Relaxed structures: amorphous Al0.8Tb0.2O0.91N0.39 on 4H-SiC

The learned potential PET-MAD made the insulator by melting and quenching. DFT then relaxed each cell, the stacks only partly.

A periodic stack with two interfaces, and hydrogen caps where the channel is cut (Al40C120H24N22O54Si120Tb10), relaxed in r2SCAN:
390
Lattice="9.2284 5.328 0 -9.2284 5.328 0 0 0 45.3481" pbc="T T T"
Si -3.07 5.374 0.023
Si 0.02 5.39 0.03
Si -1.525 8.026 0.017
Si 1.535 8.052 0.01
Si -1.488 2.683 0.086
Si 4.624 2.712 0.053
Si -4.607 2.68 0.326
C -7.684 4.5 0.525
C -3.063 1.773 0.601
C 0.026 1.768 0.62
C 3.083 1.813 0.581
C -4.627 4.477 0.552
C -1.542 4.478 0.632
C 1.535 4.459 0.645
C 7.705 4.472 0.609
C 3.072 7.124 0.612
C 4.627 4.465 0.669
C -3.084 7.128 0.66
C 0.022 7.151 0.674
Si 0.015 1.766 2.493
Si 3.069 1.781 2.484
Si 1.538 4.435 2.51
Si 4.617 4.436 2.528
Si 7.7 4.446 2.488
Si -7.699 4.462 2.451
Si -4.623 4.453 2.525
Si -1.532 4.451 2.52
Si -3.075 7.11 2.527
Si 0.003 7.116 2.527
Si 3.068 7.103 2.544
Si 6.158 7.094 2.545
C -1.538 0.888 3.142
C 1.538 0.888 3.142
C -6.152 3.552 3.142
C -3.076 3.552 3.142
C 0 3.552 3.142
C 3.076 3.552 3.142
C 6.152 3.552 3.142
C -4.614 6.216 3.142
C -1.538 6.216 3.142
C 1.538 6.216 3.142
C 4.614 6.216 3.142
C 0 8.88 3.142
Si -1.538 0.888 5.036
Si 1.538 0.888 5.036
Si -6.152 3.552 5.036
Si -3.076 3.552 5.036
Si 0 3.552 5.036
Si 3.076 3.552 5.036
Si 6.152 3.552 5.036
Si -4.614 6.216 5.036
Si -1.538 6.216 5.036
Si 1.538 6.216 5.036
Si 4.614 6.216 5.036
Si 0 8.88 5.036
C -3.076 1.776 5.666
C 0 1.776 5.666
C 3.076 1.776 5.666
C -7.69 4.44 5.666
C -4.614 4.44 5.666
C -1.538 4.44 5.666
C 1.538 4.44 5.666
C 4.614 4.44 5.666
C 7.69 4.44 5.666
C -3.076 7.104 5.666
C 0 7.104 5.666
C 3.076 7.104 5.666
Si -3.076 1.776 7.554
Si 0 1.776 7.554
Si 3.076 1.776 7.554
Si -7.69 4.44 7.554
Si -4.614 4.44 7.554
Si -1.538 4.44 7.554
Si 1.538 4.44 7.554
Si 4.614 4.44 7.554
Si 7.69 4.44 7.554
Si -3.076 7.104 7.554
Si 0 7.104 7.554
Si 3.076 7.104 7.554
C 0 0 8.178
C -4.614 2.664 8.178
C -1.538 2.664 8.178
C 1.538 2.664 8.178
C 4.614 2.664 8.178
C -6.152 5.328 8.178
C -3.076 5.328 8.178
C 0 5.328 8.178
C 3.076 5.328 8.178
C 6.152 5.328 8.178
C -1.538 7.992 8.178
C 1.538 7.992 8.178
Si 0 0 10.071
Si -4.614 2.664 10.071
Si -1.538 2.664 10.071
Si 1.538 2.664 10.071
Si 4.614 2.664 10.071
Si -6.152 5.328 10.071
Si -3.076 5.328 10.071
Si 0 5.328 10.071
Si 3.076 5.328 10.071
Si 6.152 5.328 10.071
Si -1.538 7.992 10.071
Si 1.538 7.992 10.071
C -3.076 1.776 10.702
C 0 1.776 10.702
C 3.076 1.776 10.702
C -7.69 4.44 10.702
C -4.614 4.44 10.702
C -1.538 4.44 10.702
C 1.538 4.44 10.702
C 4.614 4.44 10.702
C 7.69 4.44 10.702
C -3.076 7.104 10.702
C 0 7.104 10.702
C 3.076 7.104 10.702
H -3.076 1.776 11.772
H 0 1.776 11.772
H 3.076 1.776 11.772
H -7.69 4.44 11.772
H -4.614 4.44 11.772
H -1.538 4.44 11.772
H 1.538 4.44 11.772
H 4.614 4.44 11.772
H 7.69 4.44 11.772
H -3.076 7.104 11.772
H 0 7.104 11.772
H 3.076 7.104 11.772
H -3.076 1.776 15.632
H 0 1.776 15.632
H 3.076 1.776 15.632
H -7.69 4.44 15.632
H -4.614 4.44 15.632
H -1.538 4.44 15.632
H 1.538 4.44 15.632
H 4.614 4.44 15.632
H 7.69 4.44 15.632
H -3.076 7.104 15.632
H 0 7.104 15.632
H 3.076 7.104 15.632
C -3.076 1.776 16.702
C 0 1.776 16.702
C 3.076 1.776 16.702
C -7.69 4.44 16.702
C -4.614 4.44 16.702
C -1.538 4.44 16.702
C 1.538 4.44 16.702
C 4.614 4.44 16.702
C 7.69 4.44 16.702
C -3.076 7.104 16.702
C 0 7.104 16.702
C 3.076 7.104 16.702
Si 0 0 17.333
Si -4.614 2.664 17.333
Si -1.538 2.664 17.333
Si 1.538 2.664 17.333
Si 4.614 2.664 17.333
Si -6.152 5.328 17.333
Si -3.076 5.328 17.333
Si 0 5.328 17.333
Si 3.076 5.328 17.333
Si 6.152 5.328 17.333
Si -1.538 7.992 17.333
Si 1.538 7.992 17.333
C 0 0 19.227
C -4.614 2.664 19.227
C -1.538 2.664 19.227
C 1.538 2.664 19.227
C 4.614 2.664 19.227
C -6.152 5.328 19.227
C -3.076 5.328 19.227
C 0 5.328 19.227
C 3.076 5.328 19.227
C 6.152 5.328 19.227
C -1.538 7.992 19.227
C 1.538 7.992 19.227
Si -3.076 1.776 19.85
Si 0 1.776 19.85
Si 3.076 1.776 19.85
Si -7.69 4.44 19.85
Si -4.614 4.44 19.85
Si -1.538 4.44 19.85
Si 1.538 4.44 19.85
Si 4.614 4.44 19.85
Si 7.69 4.44 19.85
Si -3.076 7.104 19.85
Si 0 7.104 19.85
Si 3.076 7.104 19.85
C -3.076 1.776 21.738
C 0 1.776 21.738
C 3.076 1.776 21.738
C -7.69 4.44 21.738
C -4.614 4.44 21.738
C -1.538 4.44 21.738
C 1.538 4.44 21.738
C 4.614 4.44 21.738
C 7.69 4.44 21.738
C -3.076 7.104 21.738
C 0 7.104 21.738
C 3.076 7.104 21.738
Si -1.538 0.888 22.368
Si 1.538 0.888 22.368
Si -6.152 3.552 22.368
Si -3.076 3.552 22.368
Si 0 3.552 22.368
Si 3.076 3.552 22.368
Si 6.152 3.552 22.368
Si -4.614 6.216 22.368
Si -1.538 6.216 22.368
Si 1.538 6.216 22.368
Si 4.614 6.216 22.368
Si 0 8.88 22.368
C -1.538 0.888 24.262
C 1.538 0.888 24.262
C -6.152 3.552 24.262
C -3.076 3.552 24.262
C 0 3.552 24.262
C 3.076 3.552 24.262
C 6.152 3.552 24.262
C -4.614 6.216 24.262
C -1.538 6.216 24.262
C 1.538 6.216 24.262
C 4.614 6.216 24.262
C 0 8.88 24.262
Si 0.002 1.773 24.9
Si -4.612 4.438 24.909
Si -1.536 4.426 24.889
Si 1.536 4.429 24.894
Si 4.615 4.44 24.925
Si 7.685 4.444 24.876
Si -6.147 7.105 24.899
Si -3.081 7.102 24.893
Si -0.013 7.095 24.869
Si 3.077 7.09 24.892
Si 6.153 7.101 24.899
Si 1.541 9.753 24.888
C 7.68 4.439 26.732
C 0.012 1.745 26.792
C -4.611 4.422 26.824
C -1.536 4.386 26.775
C 1.522 4.399 26.784
C 4.618 4.428 26.842
C 3.065 7.044 26.793
C -6.143 7.087 26.778
C -3.082 7.081 26.786
C -0.046 7.059 26.75
C 6.146 7.101 26.771
C 1.548 9.696 26.783
Si 1.515 7.884 27.336
Si -1.568 8.004 27.338
Si 1.547 2.614 27.432
Si -6.163 5.311 27.397
Si -3.039 5.305 27.399
Si -0.027 5.271 27.375
Si 3.05 5.264 27.444
Si 4.592 7.95 27.422
Si 0.007 10.612 27.364
Si -1.534 2.605 27.454
Si 6.174 5.359 27.462
Si -4.604 7.962 27.48
O -2.832 5.296 29.033
O -6.223 5.402 29.025
O 1.263 7.56 28.984
O 4.544 7.847 29.039
O -1.577 8.222 29.005
O 1.669 2.543 29.087
O 2.799 5.141 29.107
O -0.051 5.2 29.072
N 0.075 10.529 29.072
N -1.562 2.563 29.196
N 6.316 5.461 29.2
N -4.522 8.018 29.214
Al 0.103 8.781 29.745
Al 6.133 3.713 29.81
Al 1.409 5.937 29.907
Al -3.3 2.022 29.996
Al 3.102 3.082 30.024
Al -1.587 4.295 29.967
Al -1.155 0.893 30.082
Al -7.635 5.732 30.199
Tb -4.55 5.41 30.6
O 1.667 9.305 30.744
O -3.227 3.62 30.88
O -6.421 6.82 31.219
O -0.42 7.946 31.24
O 0.141 0.772 31.369
O -0.86 4.625 31.546
O 6.779 6.534 31.478
O 3.241 3.935 31.56
O -2.764 9.032 31.576
N 1.57 6.213 31.785
O -3.093 6.27 31.949
Al 1.247 8.075 31.913
Al -1.923 7.528 32.134
Al 6.498 5.186 32.63
Al 2.8 2.574 32.711
Al 3.05 5.385 32.744
O -5.083 4.464 32.839
Al 0.015 5.485 32.803
Tb -2.62 3.826 32.93
Al -8.913 5.487 33
O 4.855 5.367 33.259
N 1.272 9.175 33.387
O 1.303 1.565 33.636
O 2.112 4.051 33.695
N -0.937 6.979 33.715
N 7.927 4.814 33.877
O 3.171 7.064 33.866
O -5.136 7.471 33.912
Al 3.002 8.84 33.909
O -0.518 4.228 34.068
Al -4.894 5.722 34.099
O -3.224 2.344 34.436
Al 0.784 3.115 34.389
Al -0.145 8.571 34.354
O -3.289 5.303 34.653
Al 4.672 6.46 34.774
Al -2.111 6.545 35.119
O -5.979 4.771 35.191
Al 4.512 3.1 35.526
O 4.148 4.835 35.744
Al 7.465 4.432 35.81
N -2.863 8.148 35.937
O 0.674 2.546 36.017
Tb -7.762 5.783 36.174
N -0.029 9.019 36.161
Tb -3.382 3.582 36.338
O 4.281 7.459 36.277
O -5.586 7.198 36.48
O -1.928 5.747 36.738
O 7.065 5.789 36.757
O 0.904 6.128 36.931
Tb -0.073 4.171 37.235
Tb 3.053 6.116 37.33
Al 0.415 7.772 37.471
Al -2.495 7.239 37.59
Al -5.33 6.291 37.926
O -4.718 4.535 38.05
N -1.849 3.1 38.201
O 1.988 8.074 38.222
Al -1.991 1.235 38.278
N -7.041 5.747 38.402
O -1.055 7.514 38.626
O -3.936 7.098 38.715
Al -6.373 4.09 38.846
N 0.964 3.114 39.104
O 5.568 6.758 39.053
O 3.318 4.998 39.233
O -0.691 0.563 39.337
Al 0.962 1.277 39.504
Tb -3.538 3.611 39.76
Al -0.693 3.403 39.891
O 6.089 4.149 39.885
Al 4.87 5.418 39.893
Al 2.268 3.903 40.183
N -1.62 4.983 40.302
Al -1.208 6.78 40.303
Al -4.014 8.012 40.283
O -5.773 3.873 40.48
O 1.488 1.087 41.277
N 3.666 3.031 41.251
O 1.203 4.645 41.334
O -2.826 7.18 41.301
O 0.004 7.588 41.302
N -1.17 2.359 41.362
Tb 7.344 5.47 41.58
O 5.059 5.793 41.567
Tb -7.338 4.303 42.109
Al 2.787 1.83 42.449
Tb -1.517 4.41 42.486
Al 0.015 1.846 42.771
Al 4.535 4.638 42.805
Al 1.577 4.598 42.998
Al 0.006 7.244 43.008
Al -3.028 7.21 43.054
N -0.123 0.104 43.379
N -6.116 5.574 43.438
N 1.492 2.767 43.531
O 4.773 2.781 43.701
N 3.106 5.24 43.674
O 6.059 5.162 43.697
O -3.097 5.511 43.703
N 0.098 5.491 43.664
N -1.527 7.92 43.688
O 1.464 8.035 43.699
O -1.396 2.652 43.828
Si 9.191 5.346 45.11
Si -6.166 5.414 45.131
Si 1.534 2.693 45.294
Si 3.092 5.317 45.34
Si 6.163 5.287 45.319

A periodic stack with two interfaces, and hydrogen caps where the channel is cut (Al40C120H24N22O54Si120Tb10), relaxed in r2SCAN:
390
Lattice="9.2284 5.328 0 -9.2284 5.328 0 0 0 45.1808" pbc="T T T"
Si -6.201 5.36 0.037
Si -1.568 8.006 0.028
Si 4.628 7.967 0.039
Si 6.172 5.317 0.086
Si -4.592 7.975 0.248
C 0.031 1.806 0.505
C -3.047 1.778 0.632
C -4.628 4.442 0.573
C -1.566 4.459 0.559
C 1.537 4.475 0.601
C -0.01 7.117 0.567
C 3.088 7.094 0.605
C -1.525 9.773 0.64
C 1.519 9.759 0.611
C 3.072 1.785 0.716
C 4.623 4.46 0.674
C -3.049 7.087 0.699
Si -3.067 1.778 2.523
Si 0.008 1.783 2.467
Si -4.615 4.439 2.498
Si -1.543 4.444 2.476
Si 1.535 4.448 2.493
Si 4.612 4.452 2.549
Si -0.003 7.106 2.482
Si 3.075 7.099 2.506
Si -1.528 9.767 2.521
Si 1.528 9.762 2.498
Si 3.066 1.774 2.561
Si -3.061 7.092 2.555
C -1.538 0.888 3.142
C 1.538 0.888 3.142
C -6.152 3.552 3.142
C -3.076 3.552 3.142
C 0 3.552 3.142
C 3.076 3.552 3.142
C 6.152 3.552 3.142
C -4.614 6.216 3.142
C -1.538 6.216 3.142
C 1.538 6.216 3.142
C 4.614 6.216 3.142
C 0 8.88 3.142
Si -1.538 0.888 5.036
Si 1.538 0.888 5.036
Si -6.152 3.552 5.036
Si -3.076 3.552 5.036
Si 0 3.552 5.036
Si 3.076 3.552 5.036
Si 6.152 3.552 5.036
Si -4.614 6.216 5.036
Si -1.538 6.216 5.036
Si 1.538 6.216 5.036
Si 4.614 6.216 5.036
Si 0 8.88 5.036
C -3.076 1.776 5.666
C 0 1.776 5.666
C 3.076 1.776 5.666
C -7.69 4.44 5.666
C -4.614 4.44 5.666
C -1.538 4.44 5.666
C 1.538 4.44 5.666
C 4.614 4.44 5.666
C 7.69 4.44 5.666
C -3.076 7.104 5.666
C 0 7.104 5.666
C 3.076 7.104 5.666
Si -3.076 1.776 7.554
Si 0 1.776 7.554
Si 3.076 1.776 7.554
Si -7.69 4.44 7.554
Si -4.614 4.44 7.554
Si -1.538 4.44 7.554
Si 1.538 4.44 7.554
Si 4.614 4.44 7.554
Si 7.69 4.44 7.554
Si -3.076 7.104 7.554
Si 0 7.104 7.554
Si 3.076 7.104 7.554
C 0 0 8.178
C -4.614 2.664 8.178
C -1.538 2.664 8.178
C 1.538 2.664 8.178
C 4.614 2.664 8.178
C -6.152 5.328 8.178
C -3.076 5.328 8.178
C 0 5.328 8.178
C 3.076 5.328 8.178
C 6.152 5.328 8.178
C -1.538 7.992 8.178
C 1.538 7.992 8.178
Si 0 0 10.071
Si -4.614 2.664 10.071
Si -1.538 2.664 10.071
Si 1.538 2.664 10.071
Si 4.614 2.664 10.071
Si -6.152 5.328 10.071
Si -3.076 5.328 10.071
Si 0 5.328 10.071
Si 3.076 5.328 10.071
Si 6.152 5.328 10.071
Si -1.538 7.992 10.071
Si 1.538 7.992 10.071
C -3.076 1.776 10.702
C 0 1.776 10.702
C 3.076 1.776 10.702
C -7.69 4.44 10.702
C -4.614 4.44 10.702
C -1.538 4.44 10.702
C 1.538 4.44 10.702
C 4.614 4.44 10.702
C 7.69 4.44 10.702
C -3.076 7.104 10.702
C 0 7.104 10.702
C 3.076 7.104 10.702
H -3.076 1.776 11.772
H 0 1.776 11.772
H 3.076 1.776 11.772
H -7.69 4.44 11.772
H -4.614 4.44 11.772
H -1.538 4.44 11.772
H 1.538 4.44 11.772
H 4.614 4.44 11.772
H 7.69 4.44 11.772
H -3.076 7.104 11.772
H 0 7.104 11.772
H 3.076 7.104 11.772
H -3.076 1.776 15.632
H 0 1.776 15.632
H 3.076 1.776 15.632
H -7.69 4.44 15.632
H -4.614 4.44 15.632
H -1.538 4.44 15.632
H 1.538 4.44 15.632
H 4.614 4.44 15.632
H 7.69 4.44 15.632
H -3.076 7.104 15.632
H 0 7.104 15.632
H 3.076 7.104 15.632
C -3.076 1.776 16.702
C 0 1.776 16.702
C 3.076 1.776 16.702
C -7.69 4.44 16.702
C -4.614 4.44 16.702
C -1.538 4.44 16.702
C 1.538 4.44 16.702
C 4.614 4.44 16.702
C 7.69 4.44 16.702
C -3.076 7.104 16.702
C 0 7.104 16.702
C 3.076 7.104 16.702
Si 0 0 17.333
Si -4.614 2.664 17.333
Si -1.538 2.664 17.333
Si 1.538 2.664 17.333
Si 4.614 2.664 17.333
Si -6.152 5.328 17.333
Si -3.076 5.328 17.333
Si 0 5.328 17.333
Si 3.076 5.328 17.333
Si 6.152 5.328 17.333
Si -1.538 7.992 17.333
Si 1.538 7.992 17.333
C 0 0 19.227
C -4.614 2.664 19.227
C -1.538 2.664 19.227
C 1.538 2.664 19.227
C 4.614 2.664 19.227
C -6.152 5.328 19.227
C -3.076 5.328 19.227
C 0 5.328 19.227
C 3.076 5.328 19.227
C 6.152 5.328 19.227
C -1.538 7.992 19.227
C 1.538 7.992 19.227
Si -3.076 1.776 19.85
Si 0 1.776 19.85
Si 3.076 1.776 19.85
Si -7.69 4.44 19.85
Si -4.614 4.44 19.85
Si -1.538 4.44 19.85
Si 1.538 4.44 19.85
Si 4.614 4.44 19.85
Si 7.69 4.44 19.85
Si -3.076 7.104 19.85
Si 0 7.104 19.85
Si 3.076 7.104 19.85
C -3.076 1.776 21.738
C 0 1.776 21.738
C 3.076 1.776 21.738
C -7.69 4.44 21.738
C -4.614 4.44 21.738
C -1.538 4.44 21.738
C 1.538 4.44 21.738
C 4.614 4.44 21.738
C 7.69 4.44 21.738
C -3.076 7.104 21.738
C 0 7.104 21.738
C 3.076 7.104 21.738
Si -1.538 0.888 22.369
Si 1.538 0.888 22.369
Si -6.152 3.552 22.369
Si -3.076 3.552 22.369
Si 0 3.552 22.369
Si 3.076 3.552 22.369
Si 6.152 3.552 22.369
Si -4.614 6.216 22.369
Si -1.538 6.216 22.369
Si 1.538 6.216 22.369
Si 4.614 6.216 22.369
Si 0 8.88 22.369
C -1.538 0.888 24.262
C 1.538 0.888 24.262
C -6.152 3.552 24.262
C -3.076 3.552 24.262
C 0 3.552 24.262
C 3.076 3.552 24.262
C 6.152 3.552 24.262
C -4.614 6.216 24.262
C -1.538 6.216 24.262
C 1.538 6.216 24.262
C 4.614 6.216 24.262
C 0 8.88 24.262
Si -0.003 1.784 24.89
Si -4.611 4.441 24.9
Si -1.53 4.437 24.921
Si 1.539 4.442 24.909
Si 4.604 4.434 24.895
Si 7.691 4.441 24.862
Si -6.157 7.097 24.865
Si -3.071 7.102 24.875
Si 0.009 7.097 24.916
Si 3.07 7.101 24.909
Si 6.151 7.102 24.904
Si 1.533 9.756 24.887
C 7.69 4.443 26.734
C -6.164 7.063 26.722
C -0.008 1.79 26.772
C -4.61 4.442 26.816
C -1.526 4.43 26.825
C 1.548 4.437 26.79
C 4.593 4.403 26.791
C -3.059 7.103 26.755
C 0.016 7.09 26.831
C 3.071 7.098 26.804
C 6.138 7.085 26.809
C 1.513 9.736 26.777
Si -0.018 0.02 27.323
Si -4.634 7.923 27.339
Si -1.526 8.005 27.334
Si 1.564 2.655 27.39
Si -6.189 5.295 27.361
Si -3.051 5.34 27.418
Si 6.136 5.281 27.362
Si 4.597 7.985 27.4
Si -1.553 2.65 27.48
Si 0.035 5.305 27.517
Si 3.073 5.319 27.476
Si 1.556 7.975 27.514
O -0.054 0.074 29.004
O 6.155 5.104 28.996
O -6.405 5.268 29.016
O -4.699 7.633 28.965
O -1.486 8.11 29.012
N 1.639 2.592 29.1
O -2.94 5.46 29.061
O 4.545 7.96 29.069
N -1.576 2.64 29.222
N 3.078 5.337 29.211
N 0.11 5.327 29.266
N 1.582 8.016 29.303
Al -6.218 6.819 29.936
Al 0.063 1.878 30.007
Al -0.173 7.158 30.046
Al 1.252 9.838 29.963
Al 1.625 4.225 30.08
Al 3.169 7.039 30.144
Al -3.235 2.31 30.162
Al 7.304 4.262 30.161
Al -1.496 4.575 30.176
Al -3.303 6.95 30.226
Al 4.544 4.677 30.296
O -7.762 6.118 30.947
N 5.83 3.465 31.043
N -1.599 6.312 31.048
O -0.094 8.952 30.994
N 4.883 6.419 31.09
O 0.233 3.312 31.187
O -2.819 3.712 31.223
O -4.903 6.573 31.161
O 7.625 5.587 31.33
N 3.039 3.958 31.514
O 2.198 6.925 31.992
Al 4.588 2.651 32.268
Al 6.076 5.862 32.468
Al -0.617 9.754 32.55
Al 3.055 5.414 32.686
Tb 1.445 2.313 32.825
Al -1.693 6.465 32.823
Al -2.82 3.582 32.969
O -2.238 1.939 33.237
O 0.286 0.349 33.441
O -3.217 7.268 33.407
Al 1.166 7.163 33.525
O -1.614 4.834 33.64
O 7.105 4.751 33.631
O 4.574 5.53 33.63
N -0.575 7.852 33.55
O 3.516 2.419 33.723
O 1.624 5.363 33.904
O -4.138 3.648 34.035
Al -1.016 1.211 34.304
Al -2.248 8.465 34.329
N 0.133 2.679 34.827
Al -0.894 4.196 35.147
Al -4.843 7.406 35.211
O 1.841 7.428 35.219
Al -4.001 4.059 35.684
Tb 5.205 5.62 35.706
Al 1.66 5.689 35.683
O -4.718 5.695 35.771
O 7.336 6.325 35.811
N -3.424 8.617 35.752
Al 1.062 2.273 36.312
O 0.022 5.282 36.28
N -2.257 3.94 36.469
O 3.091 5.069 36.503
N 2.854 2.214 36.557
O -7.542 4.746 36.593
O 4.174 8.239 36.626
Al 2.402 8.317 36.64
Al -6.033 5.751 36.981
Al -1.832 2.196 37.102
Al -2.75 8.36 37.448
Al -1.454 5.278 37.611
O -0.045 2.26 37.727
Al 3.25 3.685 37.653
Al 0.484 9.473 37.861
O -1.279 9.34 37.984
N 1.389 7.888 38.137
N -2.331 6.76 38.218
O 4.93 3.54 38.352
N 6.403 6.744 38.377
N -5.421 5.096 38.514
O 2.097 3.73 38.922
Tb -4.354 2.91 39.064
O -0.829 4.567 39.118
Al 0.453 3.377 39.18
O -8.452 5.086 39.357
O 3.636 6.338 39.448
Al -6.743 4.795 39.695
Al 2.083 7.106 39.696
Tb -1.258 0.816 39.766
Tb -4.177 6.535 39.773
Tb -0.896 7.695 39.844
Tb 5.039 4.902 40.163
O 2.881 8.576 40.505
O 0.002 2.502 40.673
O -3.61 4.355 40.767
N 0.766 6.539 40.82
O -6.264 5.849 41.014
O -1.739 9.588 40.983
O -2.331 6.702 41.221
O 6.146 6.708 41.161
N 4.623 3.033 41.408
Tb -1.401 4.655 41.591
Tb 1.281 1.231 42.179
Tb -5.26 4.171 42.232
Al 1.045 6.492 42.567
Al -3.311 7.321 42.604
Al -1.548 9.747 42.729
Al 3.541 3.531 42.815
Al 6.176 7.02 42.837
O -1.735 2.716 43.438
N -0.068 5.337 43.365
N -0.102 10.588 43.356
O 1.965 2.806 43.514
O 3.2 5.165 43.485
O -3.265 5.588 43.453
O 1.67 7.85 43.5
O -1.87 8.154 43.527
O 6.285 5.371 43.566
O -6.339 5.477 43.61
O 4.767 7.838 43.554
O -4.537 7.958 43.816
Si -0.029 5.332 45.043
Si -1.532 2.706 45.105
Si 3.092 5.322 45.146
Si -3.109 5.367 45.11
Si 1.552 7.988 45.134
Si 0.003 10.647 45.059
Si 1.615 2.723 45.175
